Relaxed surfaces of Y3MoO6 (R-3)

Miller indices refer to the conventional cell with roughly a = 9.6 Å, c = 11.1 Å. A slab's termination, or an adsorbate's site, needn't be the most stable one. Unless it was free, the lattice is the bulk crystal's, which may come from another functional.

A (21-34) slab (20 Mo, 120 O and 60 Y atoms), relaxed in r2SCAN+U:
200
Lattice="13.1626 0 0 0.4879 21.0368 0 0 0 24.5522" pbc="T T F"
O 2.81 1.98 7.744
O 9.392 1.98 7.744
Y 2.588 9.482 7.889
Y 9.169 9.482 7.889
O 1.817 20.672 7.902
O 8.398 20.672 7.902
O 1.004 7.848 7.964
O 7.586 7.848 7.964
O 4.572 5.438 8.139
O 11.153 5.438 8.139
O 6.171 13.054 8.069
O 12.752 13.054 8.069
Mo 0.846 1.562 8.242
Mo 7.427 1.562 8.242
Y 6.654 5.914 8.215
Y 13.236 5.914 8.215
O 4.592 10.12 8.158
O 11.174 10.119 8.158
Y 3.991 20.871 8.23
Y 10.572 20.871 8.23
O 1.131 16.489 8.273
O 7.713 16.489 8.273
O 3.797 18.726 8.341
O 10.378 18.726 8.341
Y 4.473 3.199 8.423
Y 11.055 3.199 8.423
O 2.262 11.473 8.379
O 8.843 11.473 8.379
Mo 4.266 12.311 8.379
Mo 10.847 12.311 8.379
O 3.867 14.331 8.419
O 10.449 14.331 8.419
O 0.19 3.67 8.535
O 6.771 3.67 8.535
O 5.354 1.127 8.7
O 11.936 1.127 8.7
Y 6.014 15.135 8.672
Y 12.595 15.135 8.672
Y 1.573 18.545 8.653
Y 8.154 18.545 8.653
O 3.096 8.351 9.733
O 9.678 8.351 9.733
Y 0.698 12.142 9.708
Y 7.279 12.142 9.708
Y 2.701 15.565 9.706
Y 9.283 15.565 9.706
O 1.514 5.834 9.886
O 8.095 5.834 9.886
Y 3.726 6.185 10.023
Y 10.308 6.185 10.023
Mo 1.094 7.909 10.129
Mo 7.676 7.909 10.129
O 6.516 19.165 10.078
O 13.097 19.165 10.078
O 0.839 14.355 10.196
O 7.42 14.355 10.196
O 4.882 16.362 10.204
O 11.463 16.362 10.204
O 1.024 1.537 10.298
O 7.606 1.537 10.298
O 3.575 3.817 10.264
O 10.157 3.817 10.264
Y 4.913 9.595 10.26
Y 11.494 9.595 10.26
O 5.035 11.856 10.25
O 11.616 11.856 10.25
Mo 4.48 18.433 10.325
Mo 11.061 18.433 10.325
O 5.675 7.242 10.399
O 12.256 7.242 10.399
O 4.069 20.631 10.425
O 10.651 20.631 10.425
O 0.556 9.899 10.473
O 7.137 9.899 10.473
Y 1.298 3.739 10.57
Y 7.88 3.739 10.57
O 2.441 17.769 10.569
O 9.022 17.769 10.569
Y 5.771 0.241 10.772
Y 12.353 0.241 10.772
O 3.235 14.589 11.735
O 9.817 14.589 11.735
O 1.805 12.163 11.79
O 8.386 12.163 11.79
Y 2.475 0.754 11.937
Y 9.056 0.754 11.937
O 6.304 4.324 12.013
O 12.885 4.324 12.013
Y 0.842 18.229 12.039
Y 7.423 18.229 12.039
Y 4.038 12.489 12.133
Y 10.619 12.489 12.133
O 1.28 7.793 12.238
O 7.861 7.793 12.238
O 3.867 10.12 12.177
O 10.449 10.12 12.177
O 4.649 1.496 12.285
O 11.23 1.496 12.285
Mo 4.267 3.637 12.276
Mo 10.848 3.637 12.276
O 3.885 5.779 12.266
O 10.467 5.779 12.266
Mo 1.221 14.156 12.276
Mo 7.802 14.156 12.276
O 1.16 20.518 12.314
O 7.742 20.518 12.314
Y 4.985 15.822 12.42
Y 11.566 15.822 12.42
O 5.155 18.19 12.375
O 11.737 18.19 12.375
O 2.23 2.95 12.539
O 8.811 2.95 12.539
Y 1.6 10.083 12.513
Y 8.181 10.083 12.513
Y 6.06 6.521 12.614
Y 12.641 6.521 12.614
O 5.787 13.722 12.818
O 12.368 13.722 12.818
O 0.637 16.149 12.763
O 7.218 16.149 12.763
Y 2.763 7.034 13.779
Y 9.344 7.034 13.779
Y 0.655 3.536 13.981
Y 7.236 3.536 13.981
O 6.582 10.542 13.983
O 13.163 10.542 13.983
O 2.86 0.031 14.15
O 9.441 0.031 14.15
O 4.953 7.68 14.127
O 11.535 7.68 14.127
O 1.886 18.413 14.079
O 8.467 18.413 14.079
Mo 4.543 9.878 14.227
Mo 11.124 9.878 14.227
O 4.959 3.457 14.288
O 11.54 3.457 14.288
O 0.929 5.737 14.254
O 7.51 5.737 14.254
O 4.141 11.949 14.349
O 10.723 11.949 14.349
O 3.989 16.455 14.303
O 10.57 16.455 14.303
Y 4.11 18.716 14.291
Y 10.691 18.716 14.291
O 1.603 13.955 14.357
O 8.184 13.955 14.357
Mo 1.346 20.402 14.424
Mo 7.927 20.402 14.424
Y 4.807 1.09 14.527
Y 11.388 1.09 14.527
O 2.507 9.146 14.474
O 9.088 9.146 14.474
O 0.439 1.441 14.667
O 7.02 1.441 14.667
Y 6.322 12.747 14.847
Y 12.903 12.747 14.847
Y 1.743 16.169 14.844
Y 8.325 16.169 14.844
O 5.925 19.962 14.819
O 12.507 19.962 14.819
O 3.179 6.147 15.851
O 9.761 6.147 15.851
Y 0.868 9.766 15.898
Y 7.45 9.766 15.898
Y 3.009 13.176 15.88
Y 9.59 13.176 15.88
O 1.763 3.605 16.017
O 8.344 3.605 16.017
Y 4.061 4.076 16.129
Y 10.642 4.076 16.129
O 5.156 13.981 16.134
O 11.737 13.981 16.134
O 5.225 9.585 16.211
O 11.807 9.585 16.211
Mo 4.756 16.001 16.175
Mo 11.338 16.001 16.175
O 6.76 16.838 16.172
O 13.341 16.838 16.172
Y 1.878 1.362 16.338
Y 8.46 1.362 16.338
Mo 1.107 5.712 16.31
Mo 7.688 5.712 16.31
Y 5.031 7.441 16.321
Y 11.612 7.441 16.321
O 1.31 11.821 16.279
O 7.891 11.821 16.279
O 3.961 1.837 16.412
O 10.542 1.837 16.412
O 4.431 18.192 16.394
O 11.012 18.192 16.394
O 2.851 15.257 16.484
O 9.433 15.257 16.484
O 1.437 20.464 16.589
O 8.019 20.464 16.589
O 0.624 7.639 16.651
O 7.205 7.639 16.651
Y 6.435 18.829 16.663
Y 13.016 18.829 16.663
O 5.723 5.295 16.809
O 12.304 5.295 16.809

A (0001) slab (8 Mo, 48 O and 24 Y atoms), relaxed in r2SCAN+U with the first 36 atoms held:
80
Lattice="9.4785 0 0 4.7392 8.2086 0 0 0 29.1506" pbc="T T F"
O 8.725 1.741 12.08
O 13.087 6.686 12.08
O 6.623 7.99 12.08
O 5.356 1.21 12.658
O 3.109 2.965 12.658
Y 10.353 3.285 12.706
O 5.752 4.033 12.659
Y 7.147 5.809 12.706
Y 10.935 7.323 12.706
Mo 0 0 13.134
Y 3.282 0.886 13.562
Y 7.07 2.4 13.562
O 8.465 4.176 13.61
Y 3.865 4.923 13.562
O 11.108 5.243 13.61
O 8.862 6.998 13.61
O 7.594 0.218 14.188
O 1.131 1.523 14.188
O 5.492 6.468 14.188
Mo 9.478 5.472 14.962
O 3.608 1.213 15.736
O 6.623 2.518 15.736
O 3.986 4.477 15.736
O 10.095 3.946 16.315
O 7.849 5.701 16.315
O 10.492 6.769 16.315
Y 7.147 0.336 16.362
Y 1.457 1.85 16.362
Y 5.613 6.021 16.362
Mo 4.739 2.736 16.79
Y 8.021 3.622 17.219
Y 11.81 5.136 17.219
Y 8.604 7.659 17.219
O 8.862 1.526 17.266
O 13.204 6.912 17.266
O 6.369 7.979 17.266
Mo 9.404 0.159 7.464
O 8.324 3.97 8.603
O 11.389 5.242 8.581
O 8.74 7.239 8.588
O 7.818 0.236 8.788
O 0.999 1.345 8.78
O 5.403 6.634 8.905
Y 5.551 0.423 9.147
Y 2.317 3.2 9.137
Y 6.337 4.624 9.167
Mo 9.49 5.483 9.497
O 3.688 1.493 9.893
Y 8.573 2.182 9.868
O 6.339 2.459 9.913
O 4.166 4.25 9.911
Y 12.829 6.358 9.859
Y 7.04 7.89 9.858
O 10.248 3.659 10.549
O 10.684 7.06 10.544
O 7.563 5.719 10.567
Mo 4.733 2.733 11.297
O 5.499 1.01 17.858
O 2.864 2.951 17.861
O 5.869 4.256 17.861
Mo 0 0.002 18.643
O 8.473 4.049 19.305
O 11.248 5.263 19.321
O 8.738 7.184 19.331
O 7.88 0.248 20.011
O 1.024 1.258 19.994
O 5.329 6.711 20.014
Y 5.609 0.699 20.105
Y 2.511 3.022 20.133
Y 6.093 4.535 20.104
Mo 9.469 5.498 20.471
Y 8.673 2.347 20.705
Y 12.622 6.322 20.683
Y 7.173 7.795 20.71
O 6.544 2.54 20.821
O 4.048 4.402 20.834
O 3.666 1.314 20.893
O 7.735 5.679 21.322
O 10.55 6.864 21.32
O 10.19 3.807 21.353

A (21-31) slab (16 Mo, 96 O and 48 Y atoms), relaxed in r2SCAN+U:
160
Lattice="13.1628 0 0 5.8494 14.4779 0 0 0 27.2418" pbc="T T F"
Mo 18.799 14.138 7.648
O 6.178 12.338 7.949
O 12.928 12.154 7.982
O 16.972 14.008 8.145
O 10.201 14.047 8.222
O 16.283 10.33 8.393
O 9.692 10.463 8.385
O 5.145 4.542 8.591
O 11.729 4.575 8.601
O 8.959 6.325 8.643
O 15.518 6.276 8.574
O 0.684 1.033 8.731
O 5.534 7.877 8.712
O 12.101 7.913 8.731
Y 6.694 6.042 8.876
Y 13.279 6.098 8.903
Y 11.065 12.212 8.922
Y 3.356 8.227 8.989
Y 9.958 8.345 9.002
Y 14.198 10.956 9.04
Y 7.716 11.044 9.072
Y 9.335 0.308 9.345
Y 2.88 0.383 9.295
Mo 3.177 4.472 9.269
Mo 9.736 4.487 9.27
Y 17.404 11.92 9.26
Y 6.031 2.652 9.528
Y 12.597 2.78 9.505
O 7.289 0.875 9.588
O 10.336 2.339 9.641
O 3.767 2.4 9.705
O 7.666 4.173 9.912
O 14.24 4.185 9.935
O 15.333 12.596 10.032
O 8.428 12.717 10.132
O 14.663 8.904 10.157
O 8.092 9.071 10.158
O 5.759 10.664 10.275
O 12.348 10.664 10.317
Mo 6.089 8.604 10.616
Mo 12.651 8.609 10.663
O 6.44 6.527 11.018
O 12.985 6.515 11.048
O 4.062 8.139 11.121
O 10.615 8.151 11.154
O 3.447 4.646 11.305
O 10.058 4.619 11.301
O 11.137 13.138 11.316
O 17.784 13.078 11.331
O 9.245 0.422 11.582
O 2.53 0.507 11.595
O 12.416 2.09 11.601
Y 6.881 0.127 11.686
O 5.792 2.176 11.671
Y 0.326 0.066 11.834
Y 3.531 2.445 11.97
Y 10.125 2.41 11.954
Y 7.876 5.117 11.997
Y 14.434 5.127 12.03
Mo 15.744 12.909 12.107
Mo 9.123 12.951 12.1
Y 4.562 6.302 12.295
Y 15.435 8.926 12.28
Y 8.863 8.963 12.289
Y 11.147 6.3 12.364
Y 12.061 11.263 12.411
Y 5.524 11.226 12.458
O 6.638 9.26 12.593
O 13.234 9.264 12.617
O 16.41 10.916 12.613
O 9.77 10.961 12.627
O 13.689 12.78 12.802
O 7.087 12.769 12.895
O 8.973 6.737 13.028
O 15.56 6.735 13.016
O 1.771 3.22 13.15
O 8.363 3.218 13.153
O 12.581 4.825 13.336
O 6.023 4.858 13.317
Mo 6.338 2.764 13.633
Mo 12.919 2.752 13.609
O 6.675 0.691 13.907
O 13.233 0.658 13.925
O 4.323 2.295 14.094
O 10.894 2.298 14.09
O 9.545 13.258 14.228
O 16.132 13.256 14.215
O 4.855 7.224 14.348
O 11.416 7.212 14.441
O 15.334 9.032 14.617
O 8.695 9.077 14.63
O 11.872 10.73 14.627
O 5.304 10.733 14.651
Y 13.044 8.73 14.831
Y 6.419 8.766 14.785
Y 7.38 13.691 14.947
Y 13.958 13.693 14.878
Y 16.242 11.029 14.953
Y 9.67 11.066 14.962
Mo 15.982 7.043 15.143
Mo 9.361 7.084 15.136
Y 4.822 0.388 15.212
Y 11.38 0.398 15.244
Y 2.562 3.07 15.273
Y 9.131 3.105 15.288
Y 5.766 5.449 15.408
O 13.464 3.339 15.572
O 6.84 3.426 15.642
O 3.562 5.008 15.648
Y 12.375 5.388 15.556
O 10.01 5.093 15.662
O 2.646 0.869 15.939
O 9.198 0.896 15.942
O 7.321 6.914 15.913
O 13.969 6.855 15.928
O 14.49 11.842 16.089
O 7.88 11.854 16.123
O 5.502 13.466 16.224
O 12.121 13.479 16.194
Mo 5.853 11.389 16.627
Mo 12.455 11.385 16.58
O 12.757 9.33 16.925
O 6.185 9.329 16.968
O 3.516 7.276 17.111
O 17.013 10.923 17.085
O 10.442 11.089 17.086
O 9.772 7.396 17.212
O 5.016 1.33 17.308
O 11.589 1.342 17.33
O 2.325 3.116 17.538
O 8.92 3.176 17.602
Y 6.659 2.735 17.737
Y 13.225 2.861 17.714
O 11.967 4.64 17.656
Y 3.213 5.132 17.948
Y 9.92 5.207 17.898
Mo 2.917 1.044 17.974
Mo 9.52 1.029 17.973
Y 7.701 8.073 17.983
Y 4.227 8.949 18.17
Y 10.908 9.037 18.202
Y 15.147 11.648 18.241
Y 14.041 7.781 18.32
Y 8.586 11.766 18.254
Y 11.825 13.895 18.339
Y 18.41 13.95 18.366
O 5.409 4.482 18.513
O 6.409 12.115 18.533
O 13.004 12.081 18.513
O 7.527 0.939 18.641
O 16.145 13.668 18.601
O 0.948 0.972 18.651
O 9.587 13.717 18.669
O 15.413 9.53 18.857
O 8.823 9.663 18.85
O 14.908 5.949 19.024
O 8.135 5.985 19.1
O 5.765 7.656 19.294
O 12.178 7.84 19.261
Mo 6.307 5.855 19.594

A (11-23) slab (16 Mo, 96 O and 48 Y atoms), relaxed in r2SCAN+U with the first 62 atoms held:
160
Lattice="13.1626 0 0 -6.3374 14.9311 0 0 0 26.6486" pbc="T T F"
O 1.059 8.29 11.307
O 7.641 8.29 11.307
O -5.044 12.662 11.442
O 1.537 12.662 11.442
Y -0.801 6.987 11.561
Y 5.78 6.987 11.561
O -2.995 10.635 11.598
O 3.586 10.635 11.598
O 2.752 0.168 11.684
O 9.334 0.168 11.684
Y -2.813 12.95 11.774
Y 3.768 12.95 11.774
Y 1.297 10.467 11.918
Y 7.879 10.467 11.918
Mo -5.605 14.597 12.136
Mo 0.976 14.597 12.136
Y 0.411 3.795 12.354
Y 6.992 3.795 12.354
Y 4.521 1.312 12.498
Y 11.103 1.312 12.498
O -1.044 14.094 12.588
O 5.537 14.094 12.588
O 4.703 3.627 12.674
O 11.285 3.627 12.674
Y 2.509 7.275 12.71
Y 9.091 7.275 12.71
O 0.171 1.6 12.83
O 6.753 1.6 12.83
O 0.649 5.972 12.965
O 7.23 5.972 12.965
O -1.91 7.985 13.209
O 4.671 7.985 13.209
O -0.281 10.829 13.44
O 6.3 10.829 13.44
Mo -2.314 10.084 13.583
Mo 4.267 10.084 13.583
O 2.234 9.339 13.727
O 8.815 9.339 13.727
O -2.719 12.183 13.958
O 3.863 12.183 13.958
O -5.278 14.195 14.202
O 1.303 14.195 14.202
O 1.537 3.637 14.337
O 8.118 3.637 14.337
O 3.586 1.609 14.493
O 10.168 1.609 14.493
Y -0.557 12.893 14.456
Y 6.024 12.893 14.456
O 2.996 6.073 14.579
O 9.578 6.073 14.579
Y 3.768 3.924 14.668
Y 10.35 3.924 14.668
Y 1.297 1.442 14.812
Y 7.879 1.442 14.812
Mo 0.976 5.571 15.031
Mo 7.558 5.571 15.031
Y 0.655 9.7 15.249
Y 7.236 9.7 15.249
Y -1.816 7.217 15.393
Y 4.765 7.217 15.393
O -1.044 5.068 15.483
O 5.538 5.068 15.483
O -0.53 13.949 7.894
O 6.051 13.949 7.894
O 3.547 0.473 8.21
O 10.128 0.473 8.21
Mo -2.512 13.461 8.344
Mo 4.069 13.461 8.344
O 0.768 2.471 8.464
O 7.349 2.471 8.464
O -3.887 12.091 8.646
O 2.695 12.091 8.646
Y 5.704 1.07 8.694
Y 12.285 1.07 8.694
O 1.342 6.695 8.667
O 7.923 6.695 8.667
O 3.354 4.727 8.794
O 9.935 4.727 8.794
O -3.782 9.002 8.893
O 2.799 9.001 8.893
Y 3.528 6.916 8.971
Y 10.11 6.916 8.971
Y 1.153 4.524 9.061
Y 7.735 4.524 9.061
Mo 0.827 8.597 9.274
Mo 7.408 8.597 9.274
Y 0.65 12.73 9.327
Y 7.231 12.73 9.327
Y -2.202 10.328 9.607
Y 4.379 10.328 9.607
O -1.261 8.143 9.67
O 5.32 8.143 9.67
Y 2.317 1.426 9.753
Y 8.898 1.426 9.753
O 0.17 10.544 9.907
O 6.752 10.544 9.907
O -1.629 12.547 9.943
O 4.952 12.547 9.943
O 0.516 0.061 10.08
O 7.098 0.061 10.08
O 4.491 2.082 10.35
O 11.073 2.082 10.351
O -0.49 4.94 10.579
O 6.091 4.94 10.579
Mo 4.063 4.165 10.684
Mo 10.644 4.165 10.684
O 2.022 3.463 10.88
O 8.604 3.463 10.88
O 3.624 6.293 11.118
O 10.205 6.293 11.118
O -1.599 9.577 15.551
O 4.982 9.578 15.551
Y -3.85 13.208 15.584
Y 2.731 13.208 15.584
O 0.462 7.522 15.759
O 7.043 7.522 15.759
O 0.919 11.835 15.895
O 7.5 11.835 15.895
O -1.676 13.811 16.125
O 4.905 13.811 16.125
O -0.313 1.771 16.33
O 6.268 1.771 16.33
Mo 4.245 1.018 16.445
Mo 10.826 1.018 16.445
O 2.201 0.288 16.637
O 8.782 0.288 16.637
O 3.833 3.067 16.758
O 10.414 3.067 16.758
O 1.343 5.236 17.272
O 7.924 5.235 17.272
O -2.826 7.747 17.285
O 3.756 7.746 17.286
O 1.668 9.587 17.369
O 8.248 9.587 17.37
Y -2.583 10.009 17.402
Y 3.999 10.008 17.403
Y -0.626 3.858 17.512
Y 5.955 3.857 17.512
Y 1.718 7.408 17.521
Y 8.299 7.408 17.521
O -3.483 12.069 17.554
O 3.099 12.069 17.554
Mo 1.017 11.599 17.927
Mo 7.597 11.598 17.927
Y 0.51 0.69 18.1
Y 7.091 0.689 18.1
O -0.956 11.086 18.332
O 5.626 11.086 18.334
Y -1.669 13.277 18.255
Y 4.912 13.277 18.256
O 4.876 0.501 18.4
O 11.457 0.502 18.4
Y 2.734 3.863 18.369
Y 9.316 3.863 18.369
O 0.511 13.437 18.598
O 7.092 13.437 18.598
O 0.94 2.693 18.761
O 7.522 2.693 18.761
O 4.603 4.621 18.913
O 11.184 4.622 18.913

A (11-20) slab (12 Mo, 72 O and 36 Y atoms), relaxed in r2SCAN+U with the first 46 atoms held:
120
Lattice="9.1333 0 0 -0.7034 13.1441 0 0 0 29.2631" pbc="T T F"
Y 3.517 3.739 11.962
Y 3.166 10.311 11.962
O 2.995 5.945 12.135
O 2.643 12.517 12.135
O 7.983 2.829 12.389
O 7.631 9.401 12.389
Y 6.171 1.621 12.836
Y 5.82 8.193 12.836
Y 7.177 4.951 12.913
Y 6.825 11.523 12.913
O 5.365 3.743 13.36
O 5.014 10.315 13.36
O 1.22 0.627 13.615
O 0.868 7.199 13.615
Y 0.698 2.833 13.787
Y 0.346 9.405 13.787
O 2.635 3.874 14.113
O 2.283 10.446 14.113
O 7.274 0.228 14.231
O 6.922 6.8 14.231
Y 2.765 6.173 14.37
Y 2.413 12.745 14.37
O 4.59 1.261 14.491
O 4.238 7.833 14.491
O 8.613 4.54 14.628
O 8.261 11.112 14.628
Mo 0 0 15.244
Mo 4.391 3.286 15.244
Mo -0.352 6.572 15.244
Mo 4.039 9.858 15.244
O 0.168 2.032 15.861
O -0.183 8.604 15.861
O 4.192 5.311 15.997
O 3.84 11.883 15.997
Y 6.016 0.399 16.118
Y 5.665 6.971 16.118
O 1.508 6.344 16.257
O 1.156 12.916 16.257
O 6.147 2.698 16.375
O 5.795 9.27 16.375
Y 8.084 3.739 16.701
Y 7.732 10.311 16.701
O 7.562 5.945 16.874
O 7.21 12.517 16.874
O 3.416 2.829 17.128
O 3.065 9.401 17.128
O 3.511 2.929 7.79
O 3.159 9.501 7.79
Y 1.74 1.735 8.244
Y 1.388 8.307 8.244
Y 2.67 4.871 8.296
Y 2.318 11.443 8.296
O 1.011 3.739 8.801
O 0.659 10.311 8.801
O 5.886 0.633 8.927
O 5.535 7.205 8.927
Y 5.355 2.772 9.081
Y 5.003 9.344 9.081
O 7.162 3.937 9.413
O 6.81 10.51 9.413
O 2.747 0.266 9.473
O 2.396 6.838 9.473
Y 7.311 6.135 9.644
Y 6.96 12.707 9.644
O 0.056 1.228 9.705
O -0.296 7.8 9.705
O 4.109 4.57 9.921
O 3.757 11.142 9.921
Mo 4.613 0.02 10.505
Mo 8.933 3.285 10.478
Mo 4.262 6.592 10.505
Mo 8.581 9.857 10.478
O 4.754 2.055 11.111
O 4.403 8.627 11.111
O 8.764 5.306 11.274
O 8.412 11.878 11.274
Y 1.445 0.389 11.391
Y 1.094 6.961 11.391
O 6.114 6.359 11.514
O 5.763 12.931 11.514
O 1.582 2.681 11.632
O 1.23 9.253 11.632
Y 1.611 1.599 17.559
Y 2.624 4.959 17.62
Y 1.259 8.171 17.559
Y 2.272 11.531 17.62
O 0.816 3.72 18.066
O 0.464 10.292 18.066
O 5.796 0.661 18.391
O 5.445 7.233 18.391
Y 5.289 2.837 18.53
Y 4.937 9.409 18.53
O 7.252 3.847 18.832
O 6.9 10.419 18.832
O 2.768 0.226 18.953
O 2.416 6.798 18.953
O 0.058 1.282 19.221
Y 7.354 6.126 19.201
O -0.294 7.854 19.221
Y 7.002 12.698 19.201
O 3.985 4.587 19.341
O 3.634 11.159 19.341
Mo -0.041 3.363 19.898
Mo -0.393 9.935 19.898
Mo 4.627 0.067 20.089
Mo 4.276 6.639 20.089
O 4.493 2.008 20.508
O -0.132 5.319 20.532
O 4.141 8.58 20.508
O -0.483 11.891 20.532
Y 1.551 0.403 20.781
O 5.85 6.006 20.826
Y 1.2 6.975 20.781
O 5.498 12.578 20.826
O 1.54 2.69 21.125
O 1.188 9.262 21.125
Y 3.349 3.782 21.249
Y 2.997 10.354 21.249
O 2.942 5.894 21.581
O 2.591 12.466 21.581

A (12-32) slab (16 Mo, 96 O and 48 Y atoms, net moment 0.4 μB), relaxed in r2SCAN+U:
160
Lattice="9.1333 0 0 -0.7037 23.0678 0 0 0 25.8055" pbc="T T F"
Y 0.574 6.365 7.878
Y 0.218 17.952 7.924
O 0.084 4.368 8.195
O 5.264 7.178 8.218
O -0.244 15.956 8.178
O 4.935 18.694 8.168
O 7.782 21.552 8.237
Y 7.187 0.298 8.274
O 8.147 10.07 8.259
Y 6.848 11.848 8.272
O 5.412 1.437 8.469
O 5.068 12.997 8.464
O 2.255 0.812 8.577
O 1.921 12.382 8.584
O 2.31 6.737 8.841
O 1.962 18.279 8.848
Y 1.311 2.731 8.976
Mo 4.212 5.728 9.019
Y 6.715 8.462 8.959
Mo 3.699 11.418 8.954
Y 0.97 14.284 8.971
Mo 3.876 17.272 9.027
Y 6.334 19.994 8.989
Mo 3.331 22.938 8.964
O 5.843 4.486 9.244
O 5.501 16.036 9.241
O 5.597 10.402 9.292
O 2.162 21.308 9.348
O 5.238 21.924 9.309
O 8.336 6.866 9.431
O 2.532 9.799 9.357
O 8.681 1.214 9.469
O 8.341 12.791 9.46
O 7.983 18.413 9.454
O 3.071 3.832 9.611
Y 0.636 10.841 9.606
O 2.73 15.392 9.611
Y 0.268 22.358 9.614
Y 7.772 4.662 10.035
Y 7.423 16.197 10.053
Y 4.949 2.717 10.212
Y 4.6 14.254 10.211
Y 2.434 8.046 10.654
Y 2.082 19.587 10.687
O 4.405 0.507 10.871
O 0.498 3.46 10.918
O 4.063 12.055 10.864
O 0.153 15.013 10.913
O 3.859 6.165 11.022
O 3.51 17.713 11.027
O 0.494 9.177 11.149
O 6.576 8.459 11.173
O 6.216 19.992 11.198
O 0.139 20.707 11.167
O 6.882 2.959 11.388
O 6.533 14.505 11.386
Mo 8.445 7.49 11.534
Y 5.451 10.395 11.542
Mo 8.599 1.701 11.585
Y 2.301 4.608 11.611
Mo 8.253 13.243 11.58
Y 1.956 16.146 11.621
Mo 8.089 19.027 11.559
Y 5.096 21.936 11.565
O 1.214 0.43 11.697
O 0.864 11.976 11.693
O 1.156 6.532 11.917
O 0.802 18.069 11.928
O 7.232 5.782 11.952
O 6.874 17.317 11.957
O 3.909 8.838 12.154
O 3.553 20.375 12.173
O 3.76 2.969 12.263
O 7.284 11.428 12.261
O 3.411 14.509 12.263
O 6.93 22.953 12.278
Y 5.342 7.015 12.414
Y 4.987 18.552 12.441
Y 3.145 0.815 12.728
Y 2.798 12.347 12.72
Y 0.017 10.283 13.052
Y -0.336 21.82 13.072
Y 6.925 4.064 13.366
Y 6.572 15.595 13.375
O 8.559 8.127 13.559
O 4.655 11.203 13.558
O 8.206 19.659 13.577
O 4.3 22.742 13.573
O 8.383 2.253 13.66
O 8.03 13.79 13.657
O 1.99 4.538 13.882
O 5.054 5.306 13.871
O 1.639 16.074 13.887
O 4.702 16.841 13.884
O 1.949 10.646 14.089
O 1.597 22.181 14.104
Y 0.868 6.464 14.163
Mo 3.691 9.378 14.216
Y 0.518 17.997 14.182
Mo 3.34 20.917 14.237
Y 6.842 0.699 14.28
Mo 3.842 3.601 14.274
Y 6.489 12.226 14.267
Mo 3.489 15.134 14.278
O 5.42 8.119 14.443
O 5.068 19.656 14.462
O 2.654 1.911 14.648
O 2.303 13.443 14.642
O 5.71 2.635 14.678
O 5.356 14.165 14.675
O 8.41 4.907 14.803
O 8.056 16.442 14.808
O 2.663 7.594 14.878
O 7.891 10.588 14.939
O 2.313 19.13 14.893
O 7.537 22.123 14.954
Y 0.728 3.027 15.124
Y 0.376 14.556 15.123
Y 7.379 8.384 15.551
Y 7.028 19.92 15.574
Y 4.537 6.444 15.754
Y 4.186 17.975 15.773
Y 2.507 0.232 16.173
O 0.075 7.177 16.208
Y 2.156 11.759 16.162
O -0.274 18.71 16.223
O 3.588 9.826 16.338
O 3.964 4.239 16.387
O 3.612 15.767 16.392
O 3.237 21.364 16.355
O 0.626 1.316 16.472
O 6.562 6.513 16.484
O 6.342 12.24 16.543
O 0.275 12.845 16.466
O 6.211 18.047 16.501
O 6.695 0.713 16.554
Mo 8.084 5.293 16.772
Y 1.845 8.331 16.82
Mo 7.732 16.82 16.78
Y 1.495 19.867 16.837
Y 5.512 2.601 16.864
O 0.799 4.45 16.941
Mo 8.237 11.213 16.854
Y 5.16 14.124 16.862
O 0.446 15.976 16.941
Mo 7.885 22.753 16.867
O 0.869 10.224 17.18
O 0.516 21.761 17.19
O 6.867 9.617 17.303
O 6.514 21.157 17.321
O 4.138 1.003 17.489
O 7.109 3.945 17.546
Y 5.084 10.746 17.526
O 3.787 12.528 17.482
O 6.754 15.472 17.548
Y 4.733 22.292 17.54
O 3.134 6.742 17.604
O 2.781 18.27 17.615
Y 2.598 4.767 17.94
Y 2.244 16.292 17.945
